Relaxed surfaces of Ho3AlS6 (Cmc21)

Miller indices refer to the conventional cell with roughly a = 10.6 Å, b = 13.1 Å, c = 6.4 Å. A slab's termination, or an adsorbate's site, needn't be the most stable one. Unless it was free, the lattice is the bulk crystal's, which may come from another functional.

A (110) slab (4 Al, 12 Ho and 24 S atoms), relaxed in r2SCAN+rVV10:
40
Lattice="6.3805 0 0 0 8.4235 0 0 0 31.1236" pbc="T T F"
S 1.447 3.468 7.698
S 1.304 7.136 8.074
Ho 2.318 1.072 8.394
Al 2.357 5.262 8.811
S 4.566 5.465 8.917
S 4.532 0.909 9.604
Ho 5.891 3.323 9.701
Ho 6.307 7.312 10.494
S 1.154 1.346 10.622
S 1.315 4.981 10.843
S 4.462 3.45 12.022
Ho 3.211 0.984 12.28
S 4.512 7.045 12.463
S 1.322 7.595 13.019
Ho 2.643 5.295 13.221
S 1.439 2.874 13.786
Al 5.585 3.037 13.914
S 4.464 1.269 14.736
Ho 5.832 7.334 14.836
S 4.695 4.69 15.207
S 1.504 5.512 15.916
Ho 2.641 2.868 16.288
S 1.274 0.509 16.387
Al 2.395 7.165 17.209
S 4.629 7.328 17.338
Ho 5.833 4.907 17.902
S 4.513 2.607 18.105
S 1.322 3.157 18.661
Ho 0.021 0.794 18.843
S 1.272 6.752 19.102
S 4.505 5.221 20.281
S 4.344 0.433 20.501
Ho 3.116 2.89 20.63
Ho 2.701 6.879 21.423
S 1.342 0.87 21.52
S 1.376 4.737 22.206
Al 5.548 4.94 22.312
Ho 5.508 0.707 22.729
S 4.494 3.066 23.049
S 4.638 6.734 23.425

A (110) slab (4 Al, 12 Ho and 24 S atoms), relaxed in r2SCAN+rVV10:
40
Lattice="6.3805 0 0 0 8.4235 0 0 0 30.6936" pbc="T T F"
S 4.244 1.443 7.617
S 4.508 5.322 8.193
Ho 3.076 7.491 8.437
S 1.269 5.612 8.541
Ho 2.798 3.516 8.966
S 1.317 1.122 9.37
Al 5.454 1.231 9.465
Ho 5.87 5.507 10.444
S 4.508 7.913 10.578
S 4.688 2.876 10.867
S 1.507 3.716 11.585
Ho 2.586 1.091 11.95
S 1.287 7.128 12.036
Al 2.4 5.363 12.883
S 4.628 5.522 13.003
Ho 5.814 3.12 13.568
S 4.478 0.788 13.768
S 1.293 1.379 14.282
Ho 6.362 7.405 14.511
S 1.272 4.952 14.779
S 4.462 3.472 15.915
Ho 3.171 1.018 16.182
S 4.484 7.044 16.412
S 1.288 7.635 16.926
Ho 2.624 5.304 17.125
S 1.438 2.902 17.69
Al 5.59 3.06 17.811
S 4.477 1.296 18.658
Ho 5.776 7.332 18.744
S 4.698 4.707 19.109
S 1.498 5.547 19.827
S 1.318 0.511 20.115
Ho 2.68 2.917 20.25
Al 2.263 7.193 21.228
S 4.507 7.301 21.324
Ho 5.989 4.907 21.728
S 4.459 2.812 22.153
Ho 6.266 0.933 22.256
S 1.318 3.101 22.501
S 1.054 6.981 23.076

A (221) slab (6 Al, 18 Ho and 36 S atoms), relaxed in r2SCAN+rVV10 with the first 20 atoms held:
60
Lattice="8.4235 0 0 1.7786 15.1868 0 0 0 25.1743" pbc="T T F"
S 4.678 3.279 11.129
S 9.44 14.47 11.14
S 1.277 2.824 11.429
Ho 5.308 0.474 11.692
S 8.925 6.416 11.746
Al 7.157 7.797 11.662
Ho 7.34 4.044 12.043
S 2.541 10.055 12.098
S 5.525 6.331 12.284
Ho 9.202 12.062 12.45
Ho 2.862 7.479 12.605
Al 3.045 3.317 12.721
Ho 1 0.431 12.823
S 7.326 9.745 12.757
S 6.73 13.252 12.92
Ho 4.894 11.048 12.956
S 7.021 1.684 13.304
S 3.181 13.016 13.394
S 3.472 1.349 13.714
S 2.876 5.117 14.045
S 6.753 12.903 7.586
S 9.419 8.984 7.665
S 0.613 1.13 7.989
S 3 12.648 7.951
S 2.772 4.666 8.372
Ho 7.235 10.324 8.424
Al 7.36 2.334 8.594
Ho 9.14 13.927 8.619
S 5.577 1.081 8.779
Ho 0.95 6.654 9.045
Al 4.952 13.061 9.006
S 7.331 4.472 9.111
Ho 2.824 2.171 9.264
S 6.758 7.795 9.389
Ho 2.632 10.305 9.393
Ho 4.884 5.693 9.696
S 3.234 7.694 9.904
S 8.806 11.562 9.916
S 5.194 11.073 10.117
S 4.74 14.882 10.426
S 7.485 4.647 14.557
S 4.655 8.587 14.575
S 1.248 8.203 14.737
S 8.829 11.835 15.228
Al 7.031 13.247 15.191
Ho 7.305 9.405 15.452
S 0.835 0.138 15.736
Ho 5.211 5.846 15.659
S 5.505 11.635 15.662
Ho 7.314 2.231 15.926
Ho 2.891 12.604 15.966
Ho 0.925 5.823 16.12
Al 2.971 8.666 16.209
Ho 3.126 1.697 16.32
S 7.049 15.131 16.361
S 5.075 3.417 16.768
S 7.151 7.225 16.9
S 1.092 3.3 17.041
S 3.215 6.703 17.259
S 2.705 10.457 17.41

A (021) slab (6 Al, 18 Ho and 36 S atoms), relaxed in r2SCAN+rVV10 with the first 24 atoms held:
60
Lattice="10.5805 0 0 -5.2903 9.1477 0 0 0 29.0794" pbc="T T F"
S -1.723 3.43 12.242
S 1.723 3.43 12.242
S 5.29 3.638 12.265
Ho 0 1.299 12.484
S -1.747 7.507 12.644
S 1.747 7.507 12.644
Al 0 8.901 12.843
S 5.29 7.477 12.89
Ho 0 5.366 12.977
Ho 3.343 3.107 14.371
Ho 7.237 3.107 14.371
S 1.747 0.908 14.615
S 8.833 0.908 14.615
S 5.29 1.155 14.592
Ho -3.343 7.203 14.836
Ho 3.343 7.203 14.836
S -1.723 5.066 15.102
S 1.723 5.066 15.102
S 5.29 5.084 15.31
Al 0 1.069 16.015
S -1.723 7.881 16.814
S 1.723 7.881 16.814
S 5.29 8.089 16.837
Ho 0 5.749 17.057
S -3.529 7.928 7.623
S 3.529 7.928 7.623
S -1.725 3.003 8.029
S 1.725 3.003 8.029
Ho 5.29 5.962 8.187
S 5.29 3.282 8.337
Ho 0 0.719 8.45
Al 0 4.133 8.641
S 0 6.033 9.752
Ho -2.1 7.806 9.813
Ho 2.1 7.806 9.813
Ho 3.389 2.79 10.149
Ho 7.191 2.79 10.149
S 3.518 5.623 10.198
S 7.063 5.623 10.198
S 1.708 0.642 10.541
S 8.872 0.642 10.541
S 5.29 0.562 10.6
Al 5.29 5.74 11.54
S 3.557 2.788 17.287
S 7.024 2.788 17.287
S 0 2.788 17.455
Al 5.29 4.234 17.45
Ho 5.29 0.665 17.796
Ho -3.386 7.657 18.854
Ho 3.386 7.657 18.854
S 5.29 5.664 19.16
S -1.842 5.323 19.286
S 1.842 5.323 19.286
Ho 1.837 2.296 19.4
Ho 8.743 2.296 19.4
S 0 0.232 19.807
S 3.512 0.366 19.862
S 7.069 0.366 19.862
Al 0 4.984 20.362
S 0 3.097 21.364

A (131) slab (6 Al, 18 Ho and 36 S atoms), relaxed in r2SCAN+rVV10 with the first 22 atoms held:
60
Lattice="10.5672 0 0 -1.4443 12.2708 0 0 0 25.2617" pbc="T T F"
S 1.088 6.854 10.766
S 8.044 4.76 11.083
S 7.041 10.863 11.436
Ho 5.474 3.678 11.755
S 3.525 8.8 11.831
S 2.814 4.086 11.878
Al 9.123 10.181 11.923
Ho 1.928 1.602 12.088
S 9.793 1.953 12.21
S 8.791 8.056 12.563
Ho 6.063 8.589 12.708
Al 9.057 3.953 12.915
S 5.25 6.031 12.942
Ho 7.424 0.55 13.011
Ho 2.542 6.516 13.009
S 4.614 1.306 13.219
Ho 2.434 10.744 13.344
S -0.231 11.484 13.285
S -0.029 5.287 13.939
S 7.216 3.271 14.075
S 4.941 10.625 14.179
S 1.329 8.532 14.496
S 3.781 0.67 7.412
S 9.547 0.414 7.982
S 3.082 7.18 7.959
S -0.46 4.923 8.376
Ho 1.599 0.018 8.566
Al 5.015 6.562 8.742
S 4.469 10.437 8.696
Ho 7.048 10.499 8.88
S 6.819 7.782 9.027
S 4.888 4.453 9.148
Al 5.033 0.181 9.174
Ho 2.107 4.891 9.363
S 1.321 2.317 9.582
Ho 9.224 2.668 9.57
S -0.711 9.769 9.62
Ho 2.22 9.08 9.662
Ho 9.186 6.834 9.99
S 6.589 1.495 10.323
S 1.9 11.756 10.648
S 1.815 2.403 14.791
S 6.732 7.793 15.19
S 8.561 0.31 15.397
Al 3.856 1.58 15.399
Ho 5.841 5.293 15.46
Ho 9.442 7.609 15.511
S 3.151 5.657 15.603
Ho 0.674 0.149 16.007
S 1.908 11.775 15.964
Ho 0.686 4.44 16.36
Al 2.46 7.726 16.417
Ho 6.223 10.017 16.386
Ho 7.941 2.562 16.631
S 5.225 2.829 16.713
S 8.346 5.141 16.658
S 8.912 9.964 16.698
S 0.624 6.9 17.443
S 4.071 8.89 17.367
S -0.169 2.218 17.589
